Relaxed point defects in CuInSnS4 (Imma)

Each is one defect in a periodic cell, named by the atoms that it adds and removes. Nearby atoms may have rearranged, and its site needn't be the most stable one. Unless it was free, the lattice is the bulk crystal's, which may come from another functional.

One Cu vacancy (Cu9In10S40Sn10), relaxed in r2SCAN:
69
Lattice="7.4621 -7.4227 0 -3.7311 -11.134 5.256 -7.4621 -29.6908 0" pbc="T T T"
In -3.762 -26.014 0.002
In -3.738 -22.285 0.007
In 3.729 -18.551 0.025
In 3.737 -14.845 0.016
S -5.545 -31.571 0.069
S -1.913 -31.52 0.076
S -5.565 -24.123 0.081
S -1.918 -24.148 0.073
S 1.904 -24.13 0.061
S -1.915 -16.703 0.06
S 1.904 -16.693 0.086
S -1.897 -9.274 0.085
S 1.922 -9.259 0.064
S 5.564 -9.283 0.067
Cu 0.001 -27.829 1.239
Cu -0.008 -20.42 1.242
Cu 0.01 -12.98 1.223
Cu -0.004 -5.579 1.215
S -3.72 -40.781 2.637
Sn -5.582 -38.959 2.629
Sn -1.834 -38.973 2.636
S -3.715 -37.153 2.639
S -7.464 -33.403 2.621
S -3.729 -33.361 2.644
S -0.012 -33.29 2.639
Sn -5.614 -31.563 2.635
Sn -1.854 -31.534 2.643
S -7.454 -29.805 2.634
S -3.739 -29.736 2.648
S -0.006 -29.693 2.639
S -0.002 -25.939 2.624
Sn -5.632 -24.119 2.646
Sn -1.878 -24.135 2.63
Sn 1.867 -24.128 2.616
S -0.004 -22.318 2.614
S -3.735 -18.523 2.625
S -0.012 -18.521 2.601
S 3.735 -18.513 2.646
Sn -1.868 -16.7 2.618
S -3.737 -14.886 2.625
S -0.012 -14.873 2.594
S 3.737 -14.879 2.641
S 0.027 -11.096 2.6
S 0.017 -7.455 2.604
S -3.744 -25.938 2.651
S -3.737 -22.313 2.651
Sn 1.855 -16.692 2.658
Sn -1.844 -9.279 2.658
Cu -3.739 -42.67 4.033
Cu -3.741 -35.254 4.029
Cu -3.728 -27.842 4.034
Cu -3.725 -20.408 4.034
Cu -3.72 -12.996 4.029
S -9.276 -38.977 5.157
S -5.617 -38.965 5.189
S -1.834 -38.988 5.202
In -0.008 -33.388 5.228
S -5.632 -31.578 5.203
S -1.84 -31.529 5.211
In -7.459 -29.713 5.225
S -5.63 -24.107 5.206
S -1.819 -24.119 5.187
S 1.826 -24.122 5.178
In 0.03 -18.522 5.248
S -1.842 -16.698 5.174
S 1.816 -16.691 5.156
In 0.026 -14.862 5.247
In -7.483 -40.805 5.252
In 0.005 -22.256 5.252
